Relaxed structures from a DFT study of ClF3 adsorbed on fluorinated monoclinic HfO2(001), with 7.6 bridging F per nm²

They can include metastable forms and reference structures, such as a clean host or a free molecule. Learned potentials proposed many of the starting structures, and made any amorphous part.

A slab (ClF19Hf32O56), relaxed in r2SCAN+rVV10 with the first 28 atoms held:
108
Lattice="10.179 0 0 0 10.3684 0 0 0 31" pbc="T T F"
F 4.031 1.17 5
F 9.121 1.17 5
F 4.032 6.354 5
F 9.121 6.354 5
O 4.256 3.743 5.235
O 9.346 3.743 5.235
O 4.256 8.927 5.235
O 9.346 8.927 5.235
F 1.398 0.967 5.609
F 6.487 0.967 5.609
F 1.398 6.151 5.609
F 6.488 6.151 5.609
Hf 3.034 4.912 6.149
Hf 8.123 4.912 6.149
Hf 3.034 10.096 6.149
Hf 8.123 10.096 6.149
Hf 0.001 2.387 6.374
Hf 5.09 2.387 6.374
Hf 0.001 7.572 6.374
Hf 5.09 7.572 6.374
O 1.676 3.53 6.748
O 6.765 3.53 6.748
O 1.676 8.714 6.748
O 6.765 8.714 6.748
O 3.606 1.24 7.465
O 8.695 1.24 7.466
O 3.606 6.424 7.466
O 8.695 6.424 7.465
O 4.037 3.888 7.77
O 9.127 3.889 7.768
O 4.035 9.074 7.775
O 9.128 9.073 7.77
O 0.854 1.597 8.264
O 5.941 1.597 8.264
O 0.852 6.784 8.262
O 5.944 6.78 8.26
Hf 2.461 2.775 8.666
Hf 7.55 2.772 8.662
Hf 2.456 7.961 8.67
Hf 7.55 7.957 8.663
Hf 4.706 0.228 9.116
Hf 9.806 0.222 9.117
Hf 4.705 5.411 9.111
Hf 9.796 5.411 9.11
O 1.269 4.219 9.447
O 6.354 4.213 9.45
O 6.361 9.405 9.445
O 1.276 9.401 9.464
O 3.139 1.325 10.062
O 8.233 1.323 10.056
O 3.138 6.512 10.056
O 8.229 6.509 10.052
O 3.613 3.845 10.346
O 8.701 3.846 10.337
O 8.71 9.028 10.344
O 3.62 9.035 10.361
O 0.399 6.141 10.947
O 5.484 6.139 10.944
O 0.398 0.947 10.96
O 5.485 0.951 10.957
Hf 2.053 4.948 11.284
Hf 7.136 4.946 11.28
Hf 2.067 10.137 11.315
Hf 7.138 10.122 11.283
Hf 4.284 2.391 11.745
Hf 9.376 2.396 11.723
Hf 4.294 7.586 11.74
Hf 9.396 7.589 11.734
O 0.809 3.57 12.111
O 5.897 3.577 12.134
O 0.838 8.746 12.135
O 5.931 8.72 12.106
O 7.782 1.284 12.638
O 2.711 6.474 12.642
O 7.815 6.465 12.632
O 2.707 1.295 12.66
O 3.148 3.941 12.925
O 8.248 3.933 12.915
O 8.256 9.121 12.923
O 3.178 9.134 12.97
O 10.124 1.67 13.648
O 5.091 6.793 13.642
O 5.05 1.67 13.666
O 10.162 6.845 13.664
Hf 1.638 2.78 13.996
Hf 6.757 2.771 13.991
Hf 6.767 7.94 14.001
Hf 1.674 7.972 14.026
Hf 8.81 5.45 14.25
Hf 8.789 0.268 14.262
Hf 3.714 5.45 14.256
Hf 3.72 0.285 14.371
F 5.362 9.309 14.699
F 0.27 4.222 14.775
F 5.341 4.173 14.823
F 0.266 9.415 14.76
O 2.379 1.433 15.186
O 7.561 1.436 15.186
O 2.504 6.617 15.184
O 7.592 6.606 15.184
F 2.718 3.99 15.396
F 7.801 3.993 15.38
F 2.689 9.174 15.437
F 7.809 9.177 15.389
F 4.68 0.691 16.353
Cl 4.541 2.381 17.098
F 4.381 3.868 17.814
F 3.327 1.805 17.95

A slab (ClF19Hf32O56), relaxed in r2SCAN+rVV10 with the first 28 atoms held:
108
Lattice="10.179 0 0 0 10.3684 0 0 0 31" pbc="T T F"
F 4.031 1.17 5
F 9.121 1.17 5
F 4.032 6.354 5
F 9.121 6.354 5
O 4.256 3.743 5.235
O 9.346 3.743 5.235
O 4.256 8.927 5.235
O 9.346 8.927 5.235
F 1.398 0.967 5.609
F 6.487 0.967 5.609
F 1.398 6.151 5.609
F 6.488 6.151 5.609
Hf 3.034 4.912 6.149
Hf 8.123 4.912 6.149
Hf 3.034 10.096 6.149
Hf 8.123 10.096 6.149
Hf 0.001 2.387 6.374
Hf 5.09 2.387 6.374
Hf 0.001 7.572 6.374
Hf 5.09 7.572 6.374
O 1.676 3.53 6.748
O 6.765 3.53 6.748
O 1.676 8.714 6.748
O 6.765 8.714 6.748
O 3.606 1.24 7.465
O 8.695 1.24 7.466
O 3.606 6.424 7.466
O 8.695 6.424 7.465
O 4.038 3.889 7.768
O 9.127 3.889 7.769
O 4.034 9.073 7.778
O 9.129 9.073 7.77
O 0.854 1.597 8.264
O 5.94 1.598 8.265
O 0.852 6.785 8.264
O 5.944 6.781 8.261
Hf 2.461 2.775 8.665
Hf 7.549 2.773 8.663
Hf 2.455 7.962 8.672
Hf 7.55 7.958 8.663
Hf 4.706 0.227 9.116
Hf 9.807 0.223 9.116
Hf 4.706 5.412 9.111
Hf 9.795 5.411 9.111
O 1.27 4.22 9.447
O 6.362 9.405 9.444
O 6.354 4.213 9.451
O 1.278 9.404 9.465
O 3.14 1.326 10.056
O 8.233 1.325 10.055
O 3.139 6.513 10.058
O 8.229 6.511 10.053
O 3.616 3.846 10.34
O 8.7 3.849 10.341
O 8.713 9.029 10.342
O 3.619 9.037 10.375
O 0.399 6.14 10.948
O 5.481 6.136 10.948
O 0.398 0.947 10.96
O 5.485 0.948 10.959
Hf 2.052 4.947 11.282
Hf 7.135 4.941 11.286
Hf 2.065 10.141 11.32
Hf 7.14 10.122 11.283
Hf 4.292 2.401 11.734
Hf 9.371 2.395 11.727
Hf 4.297 7.583 11.746
Hf 9.394 7.588 11.728
O 0.81 3.568 12.11
O 5.91 3.566 12.136
O 0.842 8.741 12.134
O 5.934 8.717 12.103
O 2.723 1.307 12.643
O 7.782 1.276 12.639
O 2.706 6.478 12.647
O 7.821 6.46 12.632
O 3.154 3.947 12.912
O 8.246 3.926 12.926
O 8.263 9.113 12.919
O 3.169 9.14 13.003
O 10.123 1.672 13.637
O 5.086 6.802 13.642
O 5.049 1.68 13.676
O 10.168 6.841 13.663
Hf 1.644 2.773 13.989
Hf 6.756 2.772 14.026
Hf 6.775 7.934 13.997
Hf 1.669 7.952 14.024
Hf 8.802 0.263 14.255
Hf 3.721 5.438 14.257
Hf 8.814 5.44 14.254
Hf 3.738 0.307 14.359
F 5.383 9.315 14.684
F 0.29 4.228 14.771
F 5.377 4.221 14.781
F 0.3 9.411 14.771
O 2.314 1.367 15.15
O 7.582 1.421 15.184
O 2.508 6.612 15.193
O 7.593 6.597 15.182
F 2.752 3.952 15.379
F 7.835 3.984 15.396
F 7.833 9.162 15.385
F 2.741 9.15 15.512
F 4.523 0.609 16.396
Cl 3.33 10.137 17.613
F 4.029 0.658 18.749
F 2.317 9.416 18.719

A slab (ClF19Hf32O56), relaxed in r2SCAN+rVV10 with the first 28 atoms held:
108
Lattice="10.179 0 0 0 10.3684 0 0 0 31" pbc="T T F"
F 4.031 1.17 5
F 9.121 1.17 5
F 4.032 6.354 5
F 9.121 6.354 5
O 4.256 3.743 5.235
O 9.346 3.743 5.235
O 4.256 8.927 5.235
O 9.346 8.927 5.235
F 1.398 0.967 5.609
F 6.487 0.967 5.609
F 1.398 6.151 5.609
F 6.488 6.151 5.609
Hf 3.034 4.912 6.149
Hf 8.123 4.912 6.149
Hf 3.034 10.096 6.149
Hf 8.123 10.096 6.149
Hf 0.001 2.387 6.374
Hf 5.09 2.387 6.374
Hf 0.001 7.572 6.374
Hf 5.09 7.572 6.374
O 1.676 3.53 6.748
O 6.765 3.53 6.748
O 1.676 8.714 6.748
O 6.765 8.714 6.748
O 3.606 1.24 7.465
O 8.695 1.24 7.466
O 3.606 6.424 7.466
O 8.695 6.424 7.465
O 4.04 3.889 7.77
O 9.123 3.889 7.778
O 4.037 9.073 7.769
O 9.127 9.073 7.768
O 0.854 1.596 8.26
O 5.941 1.599 8.263
O 0.851 6.782 8.265
O 5.944 6.781 8.263
Hf 2.461 2.774 8.663
Hf 7.544 2.777 8.672
Hf 2.46 7.957 8.663
Hf 7.551 7.958 8.664
Hf 4.705 0.226 9.111
Hf 9.795 0.228 9.11
Hf 4.718 5.407 9.116
Hf 9.796 5.411 9.116
O 1.273 4.221 9.444
O 6.359 9.403 9.447
O 6.368 4.219 9.465
O 1.264 9.397 9.451
O 3.14 1.326 10.052
O 8.229 1.329 10.058
O 3.144 6.508 10.055
O 8.23 6.51 10.056
O 3.623 3.845 10.342
O 3.61 9.033 10.341
O 8.705 9.03 10.34
O 8.709 3.853 10.375
O 0.393 0.953 10.947
O 5.49 0.956 10.946
O 0.396 6.132 10.958
O 5.488 6.131 10.96
Hf 2.051 4.938 11.283
Hf 7.155 4.956 11.321
Hf 2.045 10.124 11.285
Hf 7.142 10.13 11.282
Hf 4.306 2.403 11.728
Hf 9.386 2.398 11.746
Hf 4.282 7.578 11.727
Hf 9.381 7.583 11.736
O 0.844 3.534 12.103
O 5.931 3.555 12.134
O 0.819 8.75 12.136
O 5.898 8.755 12.11
O 2.732 1.274 12.632
O 7.795 1.292 12.648
O 2.693 6.459 12.64
O 7.811 6.491 12.643
O 3.175 3.927 12.92
O 3.156 9.109 12.927
O 8.243 9.13 12.912
O 8.256 3.956 13.003
O 0 1.612 13.638
O 5.033 6.856 13.636
O 5.08 1.653 13.664
O 10.139 6.862 13.677
Hf 1.686 2.747 13.993
Hf 6.762 2.765 14.024
Hf 1.667 7.953 14.027
Hf 6.731 7.96 13.991
Hf 3.724 0.254 14.255
Hf 8.813 0.251 14.255
Hf 3.715 5.445 14.256
Hf 8.818 5.496 14.363
F 0.283 4.113 14.694
F 5.392 4.224 14.77
F 0.287 9.403 14.783
F 5.377 9.413 14.775
O 2.502 1.413 15.183
O 7.611 1.432 15.197
O 2.494 6.604 15.186
O 7.403 6.558 15.151
F 2.738 3.979 15.386
F 7.837 9.142 15.378
F 2.744 9.168 15.397
F 7.836 3.966 15.512
F 9.641 5.796 16.387
Cl 9.044 4.399 17.529
F 8.563 3.196 18.571
F 10.023 5.033 18.628

A slab (ClF19Hf32O56), relaxed in r2SCAN+rVV10 with the first 28 atoms held:
108
Lattice="10.179 0 0 0 10.3684 0 0 0 31" pbc="T T F"
F 4.031 1.17 5
F 9.121 1.17 5
F 4.032 6.354 5
F 9.121 6.354 5
O 4.256 3.743 5.235
O 9.346 3.743 5.235
O 4.256 8.927 5.235
O 9.346 8.927 5.235
F 1.398 0.967 5.609
F 6.487 0.967 5.609
F 1.398 6.151 5.609
F 6.488 6.151 5.609
Hf 3.034 4.912 6.149
Hf 8.123 4.912 6.149
Hf 3.034 10.096 6.149
Hf 8.123 10.096 6.149
Hf 0.001 2.387 6.374
Hf 5.09 2.387 6.374
Hf 0.001 7.572 6.374
Hf 5.09 7.572 6.374
O 1.676 3.53 6.748
O 6.765 3.53 6.748
O 1.676 8.714 6.748
O 6.765 8.714 6.748
O 3.606 1.24 7.465
O 8.695 1.24 7.466
O 3.606 6.424 7.466
O 8.695 6.424 7.465
O 4.039 3.889 7.771
O 9.124 3.889 7.775
O 4.038 9.073 7.768
O 9.126 9.072 7.769
O 0.854 1.595 8.26
O 5.942 1.599 8.262
O 0.851 6.781 8.264
O 5.944 6.781 8.265
Hf 2.46 2.773 8.663
Hf 7.546 2.777 8.669
Hf 2.461 7.956 8.662
Hf 7.55 7.959 8.667
Hf 4.706 0.227 9.11
Hf 9.795 0.227 9.111
Hf 4.716 5.406 9.117
Hf 9.796 5.412 9.115
O 1.271 4.22 9.445
O 6.359 9.403 9.447
O 6.365 4.217 9.464
O 1.264 9.397 9.45
O 3.139 1.324 10.052
O 8.227 1.327 10.056
O 3.143 6.508 10.056
O 8.228 6.509 10.062
O 3.62 3.844 10.344
O 3.611 9.03 10.337
O 8.703 9.028 10.346
O 8.709 3.85 10.361
O 0.394 0.955 10.943
O 5.488 0.957 10.948
O 0.395 6.135 10.957
O 5.488 6.131 10.96
Hf 2.049 4.937 11.283
Hf 7.156 4.953 11.316
Hf 2.046 10.13 11.28
Hf 7.142 10.132 11.284
Hf 4.306 2.405 11.733
Hf 9.383 2.401 11.74
Hf 4.286 7.58 11.724
Hf 9.373 7.575 11.745
O 0.842 3.535 12.106
O 5.927 3.562 12.135
O 0.807 8.762 12.135
O 5.898 8.754 12.111
O 2.726 1.28 12.632
O 7.8 1.29 12.642
O 2.692 6.468 12.638
O 7.797 6.479 12.66
O 3.167 3.937 12.923
O 3.158 9.116 12.916
O 8.237 9.125 12.926
O 8.268 3.949 12.97
O 0.002 1.608 13.642
O 5.034 6.854 13.648
O 5.073 1.66 13.664
O 10.139 6.853 13.665
Hf 1.677 2.755 14.001
Hf 6.763 2.787 14.026
Hf 1.667 7.955 13.992
Hf 6.727 7.964 13.996
Hf 3.72 0.266 14.25
Hf 8.803 0.265 14.256
Hf 3.699 5.452 14.261
Hf 8.81 5.47 14.371
F 0.273 4.124 14.699
F 5.355 4.23 14.76
F 0.25 9.355 14.825
F 5.358 9.406 14.776
O 2.503 1.421 15.184
O 7.593 1.432 15.184
O 2.471 6.62 15.187
O 7.469 6.617 15.187
F 2.72 3.993 15.389
F 7.778 3.99 15.437
F 2.711 9.177 15.381
F 7.806 9.174 15.396
F 9.769 5.874 16.351
Cl 9.621 7.562 17.105
F 9.45 9.044 17.828
F 8.413 6.972 17.956

A slab (ClF19Hf32O56), relaxed in r2SCAN+rVV10 with the first 28 atoms held:
108
Lattice="10.179 0 0 0 10.3684 0 0 0 31" pbc="T T F"
F 4.031 1.17 5
F 9.121 1.17 5
F 4.032 6.354 5
F 9.121 6.354 5
O 4.256 3.743 5.235
O 9.346 3.743 5.235
O 4.256 8.927 5.235
O 9.346 8.927 5.235
F 1.398 0.967 5.609
F 6.487 0.967 5.609
F 1.398 6.151 5.609
F 6.488 6.151 5.609
Hf 3.034 4.912 6.149
Hf 8.123 4.912 6.149
Hf 3.034 10.096 6.149
Hf 8.123 10.096 6.149
Hf 0.001 2.387 6.374
Hf 5.09 2.387 6.374
Hf 0.001 7.572 6.374
Hf 5.09 7.572 6.374
O 1.676 3.53 6.748
O 6.765 3.53 6.748
O 1.676 8.714 6.748
O 6.765 8.714 6.748
O 3.606 1.24 7.465
O 8.695 1.24 7.466
O 3.606 6.424 7.466
O 8.695 6.424 7.465
O 4.042 3.889 7.77
O 9.123 3.889 7.776
O 4.037 9.073 7.766
O 9.127 9.071 7.765
O 0.856 1.596 8.259
O 5.94 1.601 8.262
O 0.849 6.782 8.266
O 5.946 6.779 8.266
Hf 2.462 2.774 8.663
Hf 7.542 2.781 8.67
Hf 2.459 7.955 8.658
Hf 7.553 7.958 8.667
Hf 4.701 0.228 9.108
Hf 9.798 0.226 9.107
Hf 4.724 5.404 9.12
Hf 9.794 5.409 9.119
O 1.271 4.221 9.439
O 1.265 9.397 9.445
O 6.356 9.403 9.44
O 6.37 4.22 9.476
O 3.138 1.325 10.052
O 8.225 1.326 10.052
O 3.145 6.508 10.054
O 8.222 6.508 10.082
O 3.624 3.843 10.339
O 3.606 9.032 10.333
O 8.705 9.023 10.331
O 8.708 3.853 10.365
O 0.387 0.946 10.945
O 5.492 0.96 10.939
O 0.392 6.125 10.957
O 5.488 6.132 10.968
Hf 2.05 4.929 11.281
Hf 7.163 4.957 11.34
Hf 2.035 10.122 11.282
Hf 7.154 10.15 11.257
Hf 4.311 2.403 11.733
Hf 9.384 2.408 11.744
Hf 4.254 7.569 11.71
Hf 9.375 7.566 11.75
O 0.854 3.522 12.097
O 5.941 3.555 12.137
O 0.804 8.746 12.13
O 5.882 8.768 12.1
O 2.729 1.271 12.627
O 7.803 1.293 12.636
O 2.684 6.455 12.631
O 7.772 6.498 12.723
O 3.177 3.927 12.911
O 3.145 9.103 12.917
O 8.229 9.141 12.884
O 8.295 3.946 12.98
O 10.176 1.609 13.641
O 10.133 6.841 13.646
O 5.019 6.87 13.62
O 5.069 1.66 13.659
Hf 6.689 8.006 13.897
Hf 1.698 2.731 13.991
Hf 6.777 2.767 14.021
Hf 1.659 7.944 14.028
Hf 8.816 0.247 14.248
Hf 3.718 0.254 14.247
Hf 3.711 5.439 14.254
Hf 8.896 5.441 14.45
F 0.311 4.11 14.681
F 5.375 4.233 14.748
F 5.389 9.428 14.745
F 0.275 9.38 14.782
O 2.496 1.396 15.181
O 7.578 1.375 15.175
O 7.28 6.511 15.197
O 2.486 6.595 15.175
F 7.834 9.052 15.327
F 7.78 3.942 15.438
F 2.747 3.965 15.369
F 2.752 9.156 15.383
F 9.506 5.917 16.262
F 5.801 7.149 16.948
Cl 7.364 6.638 17.038
F 7.247 6.79 18.739
